Relaxed crystal structures

InCrF6 (R-3), relaxed in HSE06:
{"group": "R-3", "cell": {"a": 5.329, "c": 13.792}, "sites": [["In", "3a", 0, 0, 0], ["Cr", "3b", 0, 0, 0.5], ["F", "18f", 0.0159, 0.409, 0.2466]]}

ZnCrF5 (P-1), relaxed in r2SCAN+U:
{"group": "P-1", "cell": {"a": 5.253, "b": 7.319, "c": 10.084, "alpha": 97.98, "beta": 103.3, "gamma": 112.1}, "sites": [["Zn", "2i", 0.2422, 0.2388, 0.7604], ["Zn", "2i", 0.2507, 0.7618, 0.737], ["Cr", "1a", 0, 0, 0], ["Cr", "1c", 0, 0.5, 0], ["Cr", "1f", 0.5, 0, 0.5], ["Cr", "1h", 0.5, 0.5, 0.5], ["F", "2i", 0.0948, 0.3729, 0.4177], ["F", "2i", 0.1271, 0.9581, 0.8412], ["F", "2i", 0.0897, 0.2675, -0.0327], ["F", "2i", 0.1491, 0.8486, 0.3518], ["F", "2i", 0.099, 0.5417, 0.8328], ["F", "2i", 0.3019, 1.0246, 0.6322], ["F", "2i", 0.3937, 0.6688, 0.0978], ["F", "2i", 0.3743, 0.0983, 0.1291], ["F", "2i", 0.4313, 0.4605, 0.6732], ["F", "2i", 0.5229, 0.2438, 0.4401]]}

Na2CrF4 (P21/c), relaxed in HSE06:
{"group": "P2_1/c", "cell": {"a": 3.386, "b": 9.517, "c": 5.678, "beta": 93.63}, "sites": [["Na", "4e", 0.4849, 0.1813, 0.576], ["Cr", "2a", 0, 0, 0], ["F", "4e", 0.0064, 0.6924, 0.6318], ["F", "4e", 0.4302, 0.0478, 0.2409]]}
